Relaxed point defects in YRuGa3 (Pm-3m)

Each is one defect in a periodic cell, named by the atoms that it adds and removes. Nearby atoms may have rearranged, and its site needn't be the most stable one. Unless it was free, the lattice is the bulk crystal's, which may come from another functional.

One Ga vacancy (Ga35Ru12Y12), relaxed in r2SCAN:
59
Lattice="6.3866 -6.3866 -6.3866 6.3866 6.3866 -6.3866 6.3866 6.3866 6.3866" pbc="T T T"
Y 9.58 0 -9.58
Ga 7.726 1.323 -7.709
Ga 11.434 1.323 -7.709
Ru 6.408 -3.193 -6.365
Ru 9.58 -0.022 -6.365
Y 9.58 3.193 -6.387
Ru 12.795 3.193 -6.408
Ga 7.706 -1.319 -5.067
Ga 7.709 1.339 -5.064
Ga 11.45 1.339 -5.064
Ga 7.709 5.047 -5.064
Ga 11.45 5.047 -5.064
Ga 5.064 1.323 -5.047
Ga 5.064 5.064 -5.047
Ga 14.096 5.064 -5.047
Ga 3.193 -3.193 -3.193
Y 6.318 -3.193 -3.193
Y 3.193 0 -3.193
Ru 6.408 -0.022 -3.193
Y 9.58 0.068 -3.193
Ga 3.193 3.193 -3.193
Y 6.387 3.193 -3.193
Ga 9.58 3.193 -3.193
Y 12.773 3.193 -3.193
Y 9.58 6.318 -3.193
Ru 6.408 6.408 -3.193
Ru 12.751 6.408 -3.193
Ga 1.339 -1.323 -1.323
Ga 5.047 -1.323 -1.323
Ga 7.706 -1.319 -1.319
Ga 5.064 1.323 -1.339
Ga 7.709 1.339 -1.323
Ga 11.45 1.339 -1.323
Ga 7.709 5.047 -1.323
Ga 11.45 5.047 -1.323
Ga 5.064 5.064 -1.339
Ga 14.096 5.064 -1.339
Ga 7.706 7.706 -1.319
Ga 11.454 7.706 -1.319
Y 3.193 3.193 -0.068
Ru 3.193 0.022 0.022
Ru 9.58 -0.022 -0.022
Ru 6.365 3.193 0.022
Y 9.58 3.193 0
Ru 9.58 6.408 -0.022
Ru 12.751 9.58 -0.022
Y 9.58 9.58 0.068
Ga 1.319 1.319 1.319
Ga 5.067 1.319 1.319
Ga 7.726 1.323 1.323
Ga 11.434 1.323 1.323
Ga 5.067 5.067 1.319
Ga 7.726 5.064 1.323
Ga 11.434 5.064 1.323
Ga 7.709 7.709 1.339
Y 6.455 3.193 3.193
Ru 6.365 6.365 3.193
Ga 7.709 7.709 5.047
Ga 5.067 5.067 5.067
